Relaxed surfaces of Ni3Pt (P63/mmc)

Miller indices refer to the conventional cell with roughly a = 5.1 Å, c = 4.2 Å. A slab's termination, or an adsorbate's site, needn't be the most stable one. Unless it was free, the lattice is the bulk crystal's, which may come from another functional.

A (0001) slab (18 Ni and 6 Pt atoms, net moment 18.3 μB), relaxed in r2SCAN:
24
Lattice="5.1468 0 0 -2.5734 4.4573 0 0 0 24.6365" pbc="T T F"
Ni 0 1.447 7.126
Pt 2.573 1.486 7.125
Ni -1.32 3.734 7.126
Ni 1.32 3.734 7.126
Ni 1.258 0.726 9.17
Ni 3.889 0.726 9.17
Pt 0 2.972 9.235
Ni 2.573 3.005 9.17
Ni 0 1.44 11.272
Pt 2.573 1.486 11.299
Ni -1.326 3.737 11.272
Ni 1.326 3.737 11.272
Pt 0 2.972 13.338
Ni 1.247 0.72 13.365
Ni 3.899 0.72 13.365
Ni 2.573 3.017 13.365
Pt 2.573 1.486 15.402
Ni 0 1.452 15.466
Ni -1.316 3.731 15.466
Ni 1.316 3.731 15.466
Ni 1.253 0.723 17.511
Ni 3.894 0.723 17.511
Pt 0 2.972 17.512
Ni 2.573 3.01 17.511

A (10-10) slab (18 Ni and 6 Pt atoms, net moment 17.4 μB), relaxed in r2SCAN:
24
Lattice="4.1666 0 0 0 5.1468 0 0 0 26.1388" pbc="T T F"
Ni 1.042 1.328 7.257
Ni 1.042 3.819 7.257
Pt 3.125 0 7.819
Ni 3.125 2.573 7.843
Ni 1.042 0 9.425
Pt 1.042 2.573 9.413
Ni 3.125 1.243 10.099
Ni 3.125 3.904 10.099
Ni 1.042 1.239 11.591
Ni 1.042 3.907 11.591
Ni 3.125 0 12.324
Pt 3.125 2.573 12.284
Ni 1.042 2.573 13.815
Pt 1.042 0 13.855
Ni 3.125 1.334 14.548
Ni 3.125 3.813 14.548
Ni 1.042 1.331 16.04
Ni 1.042 3.816 16.04
Pt 3.125 0 16.726
Ni 3.125 2.573 16.714
Ni 1.042 0 18.296
Pt 1.042 2.573 18.32
Ni 3.125 1.245 18.881
Ni 3.125 3.901 18.881

A (10-11) slab (24 Ni and 8 Pt atoms, net moment 23.4 μB), relaxed in r2SCAN:
32
Lattice="5.1468 0 0 2.5734 6.1015 0 0 0 25.8657" pbc="T T F"
Ni 3.789 5.94 7.316
Ni 6.505 5.94 7.316
Pt 2.573 1.8 8.116
Ni 5.147 1.743 8.194
Pt 5.147 4.24 8.578
Ni 2.573 4.252 8.606
Ni 1.269 0.159 9.625
Ni 3.877 0.159 9.625
Ni 1.268 2.667 10.146
Ni 3.879 2.667 10.146
Ni 5.147 4.615 11.156
Pt 2.573 4.671 11.181
Ni 5.147 1.091 11.621
Pt 2.573 1.06 11.694
Ni 3.901 3.031 12.662
Ni 6.393 3.031 12.662
Ni 3.901 5.505 13.204
Ni 6.393 5.505 13.204
Ni 2.573 1.343 14.245
Pt 5.147 1.374 14.171
Pt 2.573 3.865 14.684
Ni 5.147 3.921 14.71
Ni 3.879 5.869 15.72
Ni 6.415 5.869 15.72
Ni 1.304 2.275 16.241
Ni 3.843 2.275 16.241
Ni 2.573 4.284 17.26
Pt 5.147 4.296 17.287
Pt 5.147 0.635 17.75
Ni 2.573 0.692 17.672
Ni 1.358 2.596 18.549
Ni 3.789 2.596 18.549

A (20-21) slab (36 Ni and 12 Pt atoms, net moment 35.6 μB), relaxed in r2SCAN:
48
Lattice="5.1468 0 0 2.5734 9.4504 0 0 0 24.431" pbc="T T F"
Ni 2.573 0.437 7.189
Pt 5.147 0.47 7.195
Ni 3.791 5.195 7.23
Ni 6.502 5.195 7.23
Ni 1.34 2.607 7.482
Ni 3.807 2.607 7.482
Ni 2.573 7.301 7.536
Pt 5.147 7.32 7.462
Pt 5.147 4.087 9.084
Ni 2.573 4.173 9.055
Ni 3.831 8.853 9.107
Ni 6.462 8.853 9.107
Ni 3.843 6.324 9.412
Ni 6.451 6.324 9.412
Pt 2.573 1.63 9.464
Ni 5.147 1.569 9.499
Ni 2.573 7.849 11.033
Ni 1.247 3.099 11.093
Ni 3.899 3.099 11.093
Pt 5.147 7.844 11.055
Ni 1.259 0.559 11.388
Ni 3.888 0.559 11.388
Pt 2.573 5.286 11.383
Ni 5.147 5.297 11.411
Pt 2.573 2.062 13.048
Ni 5.147 2.051 13.02
Ni 3.888 6.789 13.043
Ni 6.406 6.789 13.043
Ni 1.247 4.249 13.338
Ni 3.899 4.249 13.338
Pt 2.573 8.954 13.376
Ni 5.147 8.95 13.398
Ni 5.147 5.78 14.932
Ni 1.304 1.024 15.019
Ni 3.843 1.024 15.019
Pt 2.573 5.718 14.967
Pt 5.147 3.261 15.347
Ni 3.889 7.945 15.324
Ni 6.405 7.945 15.324
Ni 2.573 3.175 15.376
Ni 2.573 0.047 16.895
Ni 1.34 4.741 16.949
Ni 3.807 4.741 16.949
Pt 5.147 0.028 16.969
Ni 1.356 2.153 17.201
Ni 3.791 2.153 17.201
Ni 2.573 6.911 17.242
Pt 5.147 6.878 17.236
